Relaxed structures from a DFT study of interstitial O at the asymmetric 64° grain boundary (8 -9 1 12)/(3 2 -5 -18) in hcp Ru

They can include metastable forms and reference structures, such as a clean host or a free molecule. Learned potentials proposed many of the starting structures, and made any amorphous part.

The boundary with its guests taken out again (Ru286), relaxed in r2SCAN:
286
Lattice="10.6408 0 0.0034 1.3638 11.6981 0.0025 0.0094 -5.6416 31.5639" pbc="T T T"
Ru 10.721 4.666 0.042
Ru 2.485 3.449 0.227
Ru 3.678 5.821 0.178
Ru 6.097 4.585 0.382
Ru 4.889 2.229 0.467
Ru 8.491 3.37 0.628
Ru 7.293 1.015 0.699
Ru 10.873 2.147 0.827
Ru 11.052 11.495 0.889
Ru 2.668 0.936 1.059
Ru 2.846 10.294 1.144
Ru 5.228 9.063 1.336
Ru 6.419 11.423 1.271
Ru 8.84 10.201 1.477
Ru 7.622 7.857 1.583
Ru 11.243 9.007 1.686
Ru 10.038 6.625 1.77
Ru 3.012 7.77 1.89
Ru 1.804 5.428 1.987
Ru 4.216 4.19 2.119
Ru 5.399 6.552 2.151
Ru 7.784 5.331 2.335
Ru 6.604 2.962 2.438
Ru 10.224 4.1 2.573
Ru 9.019 1.738 2.651
Ru 0.761 0.546 2.83
Ru 1.954 2.911 2.753
Ru 4.427 1.661 3.036
Ru 4.563 11.031 3.121
Ru 6.774 0.469 3.31
Ru 6.95 9.81 3.305
Ru 10.551 10.886 3.431
Ru 9.344 8.579 3.49
Ru 1.143 7.408 3.646
Ru 2.329 9.731 3.763
Ru 4.702 8.52 3.871
Ru 3.502 6.199 3.985
Ru 7.134 7.245 4.124
Ru 5.942 4.916 4.177
Ru 8.328 3.727 4.322
Ru 9.497 6.138 4.252
Ru 3.644 3.729 4.512
Ru 1.332 4.853 4.551
Ru 2.472 1.255 4.676
Ru 10.744 2.556 4.688
Ru 6.135 2.398 5.014
Ru 8.553 1.062 5.132
Ru 4.857 0.122 5.247
Ru 0.261 0.059 5.348
Ru 8.663 10.494 5.296
Ru 11.049 9.419 5.58
Ru 6.386 9.201 5.697
Ru 4.013 10.404 5.731
Ru 2.916 8.078 5.818
Ru 5.219 6.882 5.868
Ru 11.275 6.943 6.022
Ru 8.96 7.989 6.034
Ru 9.996 4.606 6.147
Ru 7.356 5.2 6.348
Ru 3.934 2.565 6.502
Ru 3.121 5.402 6.563
Ru 8.408 2.792 6.773
Ru 1.442 3.331 7.008
Ru 6.778 0.512 7.136
Ru 2.131 0.784 7.077
Ru 0.508 -1.318 7.508
Ru 7.072 7.506 7.518
Ru 6.122 3.091 7.618
Ru 10.411 1.238 7.839
Ru 6.456 10.271 7.838
Ru 0.884 5.722 7.998
Ru 5.415 5.588 8.088
Ru 10.714 8.472 8.101
Ru 4.474 0.981 8.317
Ru 4.644 8.206 8.286
Ru 8.722 -0.742 8.488
Ru 9.816 3.859 8.543
Ru 3.647 3.672 8.716
Ru 9.083 6.39 8.721
Ru 2.715 -0.998 8.842
Ru 7.975 1.879 9.082
Ru 3.093 6.224 9.106
Ru 8.387 9.011 9.18
Ru 1.949 1.692 9.372
Ru 7.357 4.466 9.442
Ru 2.35 8.743 9.519
Ru 6.342 -0.121 9.672
Ru 0.253 -0.337 9.916
Ru 1.356 4.136 9.886
Ru 6.588 7.021 9.925
Ru 5.582 2.479 10.125
Ru 11.24 6.825 10.219
Ru 5.934 9.58 10.295
Ru 10.235 2.19 10.439
Ru 4.899 5.038 10.572
Ru 10.574 9.377 10.57
Ru 3.862 0.467 10.759
Ru 9.528 4.832 10.857
Ru 4.223 7.638 10.944
Ru 8.524 0.222 11.026
Ru 3.218 3.04 11.23
Ru 8.844 7.384 11.214
Ru 2.151 -1.503 11.363
Ru 7.811 2.835 11.494
Ru 2.503 5.645 11.639
Ru 6.792 -1.753 11.668
Ru 1.478 1.054 11.868
Ru 7.134 5.395 11.912
Ru 1.806 8.224 12.045
Ru 6.105 0.836 12.121
Ru 0.768 3.641 12.32
Ru 6.436 7.986 12.355
Ru 10.406 -0.917 12.481
Ru 5.428 3.417 12.588
Ru 10.726 6.234 12.714
Ru 4.389 -1.154 12.763
Ru 9.701 1.654 12.933
Ru 4.725 6.008 13.005
Ru 10.049 8.801 13.131
Ru 3.707 1.421 13.233
Ru 9.02 4.243 13.373
Ru 4.043 8.567 13.433
Ru 7.985 -0.329 13.561
Ru 3.018 4.015 13.671
Ru 8.331 6.823 13.794
Ru 1.991 -0.559 13.87
Ru 7.304 2.248 14.019
Ru 2.324 6.597 14.086
Ru 6.278 -2.303 14.22
Ru 1.3 2.019 14.313
Ru 0.266 -2.533 14.51
Ru 6.615 4.842 14.457
Ru 5.592 0.263 14.658
Ru 11.251 4.612 14.746
Ru 10.219 0.032 14.947
Ru 5.923 7.414 14.879
Ru 4.899 2.849 15.103
Ru 10.556 7.188 15.166
Ru 3.876 -1.712 15.315
Ru 9.533 2.619 15.383
Ru 4.209 5.432 15.542
Ru 8.504 -1.948 15.598
Ru 3.181 0.858 15.748
Ru 8.843 5.204 15.817
Ru 7.815 0.63 16.023
Ru 3.52 8.01 15.967
Ru 2.491 3.443 16.182
Ru 8.148 7.774 16.25
Ru 1.468 -1.126 16.399
Ru 7.126 3.213 16.462
Ru 1.805 6.03 16.618
Ru 6.101 -1.352 16.686
Ru 0.773 1.45 16.819
Ru 6.432 5.799 16.907
Ru 5.409 1.22 17.108
Ru 11.758 8.595 17.054
Ru 10.724 4.043 17.252
Ru 5.747 8.365 17.345
Ru 9.701 -0.535 17.479
Ru 4.72 3.814 17.546
Ru 10.034 6.621 17.695
Ru 3.694 -0.761 17.771
Ru 9.006 2.047 17.894
Ru 4.039 6.391 18.004
Ru 7.981 -2.505 18.132
Ru 3.004 1.819 18.192
Ru 8.317 4.641 18.331
Ru 1.976 -2.739 18.434
Ru 7.3 0.054 18.56
Ru 2.324 4.408 18.632
Ru 7.635 7.216 18.802
Ru 1.299 -0.172 18.851
Ru 6.596 2.646 18.976
Ru 1.619 6.979 19.084
Ru 5.588 -1.924 19.209
Ru 11.256 2.421 19.245
Ru 5.919 5.226 19.444
Ru 10.218 -2.162 19.52
Ru 4.891 0.668 19.652
Ru 10.546 5.009 19.697
Ru 9.521 0.417 19.925
Ru 5.232 7.815 19.897
Ru 4.213 3.227 20.071
Ru 9.873 7.565 20.202
Ru 8.806 3.022 20.334
Ru 3.18 -1.322 20.351
Ru 3.5 5.84 20.539
Ru 7.801 -1.576 20.621
Ru 2.496 1.23 20.708
Ru 8.162 5.595 20.806
Ru 1.45 -3.315 20.995
Ru 7.125 1.024 20.993
Ru 1.789 3.872 21.126
Ru 6.091 -3.518 21.27
Ru 0.785 -0.763 21.346
Ru 6.442 3.583 21.439
Ru 5.436 -0.959 21.639
Ru 11.771 6.399 21.649
Ru 10.669 1.926 21.679
Ru 5.682 6.183 21.893
Ru 9.674 -2.681 22.046
Ru 4.667 1.596 22.123
Ru 10.075 4.37 22.193
Ru 3.638 -2.949 22.385
Ru 8.931 -0.162 22.458
Ru 4.049 4.183 22.483
Ru 9.309 7.06 22.723
Ru 2.941 -0.328 22.844
Ru 8.378 2.39 22.849
Ru 2.208 2.203 23.022
Ru 3.302 6.804 23.077
Ru 7.55 5.081 23.248
Ru 7.38 -2.144 23.279
Ru 1.31 -2.41 23.464
Ru 6.609 0.474 23.477
Ru 11.14 0.34 23.567
Ru 5.568 -4.209 23.726
Ru 1.614 4.825 23.726
Ru 5.902 2.971 23.947
Ru 4.952 -1.444 24.047
Ru 11.516 7.38 24.057
Ru 5.247 5.55 24.429
Ru 9.893 5.278 24.488
Ru 10.582 2.731 24.557
Ru 3.616 3.27 24.792
Ru 8.904 0.66 25.002
Ru 8.09 3.497 25.062
Ru 4.668 0.862 25.217
Ru 2.028 1.456 25.417
Ru 3.064 -1.926 25.53
Ru 0.75 -0.881 25.543
Ru 9.109 -2.016 25.747
Ru 6.805 -0.82 25.697
Ru 8.011 -4.342 25.834
Ru 5.638 -3.139 25.867
Ru 0.975 -3.357 25.985
Ru 11.764 6.003 26.217
Ru 3.361 -4.432 26.269
Ru 7.167 5.94 26.318
Ru 3.471 5 26.433
Ru 5.889 3.664 26.551
Ru 1.28 3.506 26.877
Ru 9.552 4.807 26.888
Ru 10.692 1.209 27.014
Ru 8.38 2.333 27.053
Ru 3.697 2.335 27.243
Ru 2.527 -0.076 27.313
Ru 4.89 -1.183 27.441
Ru 6.082 1.146 27.388
Ru 8.523 -0.137 27.58
Ru 7.323 -2.458 27.694
Ru 9.696 -3.669 27.801
Ru 10.881 -1.346 27.919
Ru 1.473 -4.824 28.133
Ru 2.68 -2.517 28.075
Ru 5.075 -3.748 28.26
Ru 5.251 5.593 28.255
Ru 7.462 -4.968 28.444
Ru 7.597 4.401 28.529
Ru 11.263 5.516 28.734
Ru 10.07 3.151 28.812
Ru 3.005 4.325 28.914
Ru 1.801 1.962 28.992
Ru 5.42 3.1 29.127
Ru 4.241 0.731 29.23
Ru 6.625 -0.49 29.414
Ru 7.809 1.872 29.446
Ru 10.221 0.634 29.578
Ru 9.012 -1.708 29.675
Ru 1.986 -0.563 29.795
Ru 0.781 -2.945 29.879
Ru 4.402 -1.795 29.982
Ru 3.184 -4.139 30.088
Ru 6.796 -3.001 30.229
Ru 5.605 -5.361 30.293
Ru 9.178 -4.232 30.421
Ru 9.356 5.126 30.506
Ru 0.973 -5.433 30.676
Ru 1.151 3.915 30.738
Ru 3.533 2.692 30.937
Ru 4.731 5.047 30.865
Ru 7.135 3.833 31.098
Ru 5.927 1.477 31.183
Ru 9.539 2.613 31.338
Ru 8.346 0.241 31.387
Ru 1.303 1.396 31.523
